Relaxed structures: Fd-3m YRh2(110) on R32 Ga7Te10(01-12)

4 cells of YRh2(110) on 1 of Ga7Te10(01-12), with [1-10] along [01-1-1]; the film is strained by −3.4% and −3.9% in the plane and +3.8% along its normal. The learned potential PET-MAD placed the film on the substrate, for up to three pairs of terminations. DFT then relaxed up to 6 Å on each side of the interface, with the rest of the substrate held and the rest of the film rigid, and the same atoms of each slab alone.

The interface (56 Ga, 80 Rh, 80 Te and 40 Y atoms), relaxed in r2SCAN+rVV10:
256
Lattice="10.2237 0 0 0 14.3833 0 0 0 56" pbc="T T F"
Te 0.302 5.993 6.914
Te 7.864 12.611 7.745
Ga 4.647 3.674 7.809
Ga 9.065 10.288 8.025
Te 7.324 8.446 8.137
Te 8.714 2.454 8.156
Te 1.292 10.125 8.412
Te 4.728 0.679 8.517
Ga 9.472 0.109 8.6
Ga 1.19 7.513 8.667
Te 3.774 7.214 9.254
Te 2.015 3.575 9.386
Ga 6.684 1.876 9.732
Te 4.523 11.44 9.886
Te 1.132 13.74 10.192
Ga 6.935 12.198 10.287
Ga 2.994 1.349 10.375
Te 6.25 4.316 10.559
Ga 8.119 8.37 10.598
Ga 3.726 4.992 10.727
Te 10.017 6.6 10.86
Ga 4.259 9.128 11.014
Te 8.829 10.8 11.539
Te 7.218 0.077 11.663
Ga 9.834 0.29 12.204
Te 9.843 2.925 12.255
Te 6.194 7.913 12.371
Te 2.182 9.566 12.649
Te 3.702 1.228 12.879
Ga 1.039 7.192 13.116
Te 3.054 5.436 13.274
Ga 1.985 3.023 13.508
Ga 7.157 10.139 13.498
Te 5.43 11.927 14.12
Te 0.318 13.109 14.12
Ga 8.876 3.023 14.732
Ga 3.703 10.139 14.742
Te 7.806 5.436 14.966
Ga 9.821 7.192 15.123
Te 7.158 1.228 15.361
Te 8.678 9.566 15.591
Te 4.666 7.913 15.869
Te 1.009 2.889 15.989
Ga 1.062 0.242 16.073
Te 3.673 0 16.567
Te 2.024 10.773 16.718
Te 4.481 4.233 17.109
Ga 6.587 9.157 17.203
Ga 6.927 4.984 17.448
Te 0.924 6.572 17.365
Ga 2.798 8.413 17.71
Ga 7.956 1.222 17.796
Ga 3.827 12.176 18.058
Te 9.83 13.764 18.141
Ga 4.167 1.965 18.303
Te 6.273 11.425 18.396
Te 8.73 3.581 18.788
Te 7.081 7.192 18.939
Ga 9.692 7.434 19.433
Te 9.745 10.081 19.517
Te 6.088 0.721 19.637
Te 2.076 2.375 19.914
Te 3.596 8.42 20.145
Ga 0.933 0 20.382
Te 2.948 12.628 20.54
Ga 7.051 2.947 20.764
Ga 1.878 10.214 20.773
Te 5.324 4.735 21.386
Te 0.212 5.918 21.386
Ga 3.597 2.947 22.008
Ga 8.77 10.214 21.998
Te 7.7 12.628 22.231
Ga 9.715 0 22.389
Te 7.052 8.42 22.627
Te 8.572 2.375 22.857
Te 4.56 0.721 23.135
Ga 0.956 7.434 23.338
Te 0.903 10.081 23.255
Te 3.567 7.192 23.832
Te 1.918 3.581 23.984
Te 4.375 11.425 24.375
Ga 6.481 1.965 24.469
Te 0.818 13.764 24.631
Ga 6.821 12.176 24.713
Ga 2.692 1.222 24.976
Ga 7.85 8.413 25.062
Ga 3.721 4.984 25.324
Te 9.724 6.572 25.407
Ga 4.061 9.157 25.569
Te 6.167 4.233 25.662
Te 8.624 10.773 26.054
Te 6.975 0 26.205
Ga 9.586 0.242 26.699
Te 9.639 2.889 26.783
Te 5.982 7.913 26.902
Te 1.97 9.566 27.18
Te 3.49 1.228 27.411
Ga 0.827 7.192 27.648
Te 2.842 5.436 27.806
Ga 1.772 3.023 28.039
Ga 6.945 10.139 28.03
Te 5.218 11.927 28.652
Te 0.106 13.109 28.652
Ga 8.664 3.023 29.264
Ga 3.491 10.139 29.274
Te 7.594 5.436 29.497
Ga 9.609 7.192 29.655
Te 6.946 1.228 29.893
Te 8.466 9.566 30.123
Te 4.411 7.877 30.343
Ga 1.077 0.306 30.492
Te 0.833 2.934 30.475
Te 1.482 10.681 30.776
Te 3.558 14.172 31.402
Te 4.52 4.337 31.741
Ga 2.295 8.389 31.84
Ga 6.35 9.015 31.821
Te 0.494 6.517 32.015
Ga 6.951 5.157 32.158
Ga 7.781 1.353 32.381
Te 9.637 13.839 32.379
Ga 3.105 11.809 32.53
Te 5.549 11.025 33.38
Te 8.557 3.544 33.75
Ga 3.716 0.8 33.938
Te 1.795 2.623 33.851
Te 6.812 7.301 33.895
Ga 4.483 3.691 34.173
Ga 1.477 11.012 34.181
Te 9.013 10.962 34.278
Te 6.368 0.057 34.393
Te 2.859 8.647 34.385
Ga 9.534 7.449 34.451
Ga 10.127 0.06 34.866
Te 2.703 5.613 35.609
Rh 0.475 9.282 35.631
Rh 5.165 9.445 35.587
Te 2.887 12.989 35.561
Rh 5.152 2.037 35.701
Rh 0.048 2.325 35.732
Rh 6.61 7.292 36.643
Y 7.701 2.693 36.732
Y 7.892 9.666 36.749
Rh 1.352 0.173 36.92
Y 2.695 2.719 36.941
Y 0.083 4.807 36.938
Rh 9.174 7.265 36.917
Y 5.487 11.939 36.89
Rh 6.526 0.128 36.999
Y 5.304 4.847 37.018
Y 0.031 11.973 37.016
Rh 9 0.21 37.057
Rh 4.082 7.424 37.141
Y 2.81 10.076 37.125
Rh 1.52 7.452 37.205
Rh 3.984 0.219 37.324
Rh 0.136 1.931 38.423
Rh 5.352 2.011 38.441
Rh 2.751 5.524 38.442
Rh 7.796 5.706 38.438
Rh 0.108 9.192 38.394
Rh 5.429 9.165 38.372
Rh 2.625 12.78 38.484
Rh 7.827 12.843 38.493
Rh 1.446 3.748 39.72
Rh 6.564 3.84 39.742
Rh 9.109 3.823 39.654
Y 0.195 6.448 39.725
Y 7.839 8.309 39.739
Rh 4.028 10.954 39.658
Y 2.726 1.115 39.789
Y 7.826 1.178 39.77
Rh 4.01 3.745 39.753
Y 5.271 6.481 39.757
Y 2.737 8.274 39.757
Rh 1.44 10.918 39.782
Rh 6.581 10.983 39.78
Rh 9.105 10.985 39.75
Y 5.269 13.623 39.771
Y 0.169 13.662 39.767
Rh 0.137 2.006 41.122
Rh 5.312 1.977 41.122
Rh 2.726 5.556 41.134
Rh 0.139 9.153 41.112
Rh 5.287 9.177 41.108
Rh 7.858 5.563 41.157
Rh 2.735 12.719 41.155
Rh 7.84 12.771 41.163
Rh 1.45 0.186 42.495
Rh 4.004 0.186 42.496
Rh 6.562 0.186 42.495
Rh 9.116 0.186 42.496
Y 2.726 2.858 42.495
Y 7.838 2.858 42.495
Y 0.17 4.706 42.495
Y 5.282 4.706 42.495
Rh 1.45 7.378 42.495
Rh 4.004 7.378 42.496
Rh 6.562 7.378 42.495
Rh 9.116 7.378 42.496
Y 2.726 10.049 42.495
Y 7.838 10.049 42.495
Y 0.17 11.898 42.495
Y 5.282 11.898 42.495
Rh 0.171 2.006 43.831
Rh 5.283 2.006 43.831
Rh 0.171 9.198 43.831
Rh 5.283 9.198 43.831
Rh 2.726 5.573 43.884
Rh 7.838 5.573 43.884
Rh 2.726 12.765 43.884
Rh 7.838 12.765 43.884
Y 2.725 1.121 45.223
Y 7.837 1.121 45.223
Y 0.168 6.456 45.209
Y 5.28 6.456 45.209
Y 2.725 8.313 45.223
Y 7.837 8.313 45.223
Y 0.168 13.648 45.209
Y 5.28 13.648 45.209
Rh 1.45 3.78 45.272
Rh 4.002 3.778 45.273
Rh 6.562 3.78 45.272
Rh 9.114 3.778 45.273
Rh 1.45 10.972 45.272
Rh 4.002 10.969 45.273
Rh 6.562 10.972 45.272
Rh 9.114 10.969 45.273
Rh 0.173 1.955 46.529
Rh 5.285 1.955 46.529
Rh 0.173 9.147 46.529
Rh 5.285 9.147 46.529
Rh 2.725 5.56 46.64
Rh 7.837 5.56 46.64
Rh 2.725 12.752 46.64
Rh 7.837 12.752 46.64
Rh 1.457 0.194 47.878
Rh 3.994 0.197 47.877
Rh 6.568 0.194 47.878
Rh 9.105 0.197 47.877
Rh 1.457 7.386 47.878
Rh 3.994 7.388 47.877
Rh 6.568 7.386 47.878
Rh 9.105 7.388 47.877
Y 0.17 4.839 48.008
Y 5.282 4.839 48.008
Y 0.17 12.03 48.008
Y 5.282 12.03 48.008
Y 2.725 2.744 48.062
Y 7.837 2.744 48.062
Y 2.725 9.936 48.062
Y 7.837 9.936 48.062
Rh 0.172 2.271 49.099
Rh 5.284 2.271 49.099
Rh 0.172 9.463 49.099
Rh 5.284 9.463 49.099

The strained slab of Fd-3m YRh2(110) alone (80 Rh and 40 Y atoms), relaxed in r2SCAN+rVV10:
120
Lattice="10.2237 0 0 0 14.3833 0 0 0 26.88" pbc="T T F"
Rh 0.161 2.279 6.827
Rh 5.274 2.28 6.827
Rh 0.16 9.471 6.826
Rh 5.273 9.47 6.827
Y 2.717 2.737 7.854
Y 7.83 2.738 7.856
Y 0.162 4.833 7.926
Y 5.274 4.832 7.927
Y 2.717 9.929 7.854
Y 7.828 9.929 7.855
Y 0.162 12.024 7.927
Y 5.273 12.024 7.926
Rh 1.443 0.205 8.068
Rh 3.991 0.204 8.069
Rh 6.555 0.205 8.068
Rh 9.103 0.204 8.069
Rh 1.443 7.397 8.068
Rh 3.991 7.396 8.068
Rh 6.555 7.397 8.069
Rh 9.103 7.396 8.069
Rh 2.717 5.557 9.303
Rh 7.829 5.556 9.302
Rh 2.717 12.748 9.302
Rh 7.829 12.748 9.302
Rh 0.162 1.958 9.431
Rh 5.274 1.958 9.43
Rh 0.161 9.15 9.43
Rh 5.273 9.15 9.431
Y 2.718 1.114 10.709
Y 7.83 1.114 10.709
Rh 1.441 3.781 10.682
Rh 3.995 3.781 10.679
Rh 6.552 3.781 10.683
Rh 9.107 3.781 10.679
Y 0.162 6.447 10.708
Y 5.274 6.447 10.708
Y 2.718 8.305 10.709
Y 7.83 8.306 10.709
Rh 1.441 10.972 10.682
Rh 3.995 10.973 10.679
Rh 6.552 10.972 10.682
Rh 9.107 10.973 10.679
Y 0.162 13.639 10.707
Y 5.274 13.638 10.707
Rh 0.161 1.977 12.086
Rh 5.273 1.977 12.085
Rh 2.719 5.577 12.065
Rh 7.831 5.577 12.065
Rh 0.162 9.168 12.085
Rh 5.273 9.169 12.086
Rh 2.719 12.768 12.065
Rh 7.831 12.768 12.065
Rh 1.442 0.185 13.446
Rh 3.996 0.185 13.447
Rh 6.554 0.185 13.446
Rh 9.108 0.185 13.447
Y 2.718 2.857 13.446
Y 7.83 2.857 13.446
Y 0.162 4.705 13.446
Y 5.274 4.705 13.446
Rh 1.442 7.377 13.446
Rh 3.996 7.377 13.447
Rh 6.554 7.377 13.446
Rh 9.108 7.377 13.447
Y 2.718 10.049 13.446
Y 7.83 10.049 13.446
Y 0.162 11.897 13.446
Y 5.274 11.897 13.446
Rh 0.163 2.005 14.781
Rh 5.275 2.005 14.781
Rh 2.718 5.572 14.834
Rh 7.83 5.572 14.834
Rh 0.163 9.197 14.781
Rh 5.275 9.197 14.781
Rh 2.718 12.764 14.834
Rh 7.83 12.764 14.834
Y 2.717 1.121 16.174
Y 7.829 1.121 16.174
Rh 1.442 3.779 16.223
Rh 3.994 3.777 16.223
Rh 6.554 3.779 16.223
Rh 9.105 3.777 16.223
Y 0.16 6.455 16.159
Y 5.272 6.455 16.159
Y 2.717 8.312 16.174
Y 7.829 8.312 16.174
Rh 1.442 10.971 16.223
Rh 3.994 10.968 16.223
Rh 6.554 10.971 16.223
Rh 9.105 10.968 16.223
Y 0.16 13.647 16.159
Y 5.272 13.647 16.159
Rh 0.165 1.954 17.479
Rh 5.277 1.954 17.479
Rh 0.165 9.146 17.479
Rh 5.277 9.146 17.479
Rh 2.717 5.559 17.59
Rh 7.829 5.559 17.59
Rh 2.717 12.751 17.59
Rh 7.829 12.751 17.59
Rh 1.448 0.193 18.829
Rh 3.985 0.196 18.828
Rh 6.56 0.193 18.829
Rh 9.097 0.196 18.828
Rh 1.448 7.385 18.829
Rh 3.985 7.388 18.828
Rh 6.56 7.385 18.829
Rh 9.097 7.388 18.828
Y 2.717 2.743 19.013
Y 7.829 2.743 19.013
Y 0.162 4.838 18.959
Y 5.274 4.838 18.959
Y 2.717 9.935 19.013
Y 7.829 9.935 19.013
Y 0.162 12.029 18.959
Y 5.274 12.029 18.959
Rh 0.164 2.27 20.05
Rh 5.276 2.27 20.05
Rh 0.164 9.462 20.05
Rh 5.276 9.462 20.05
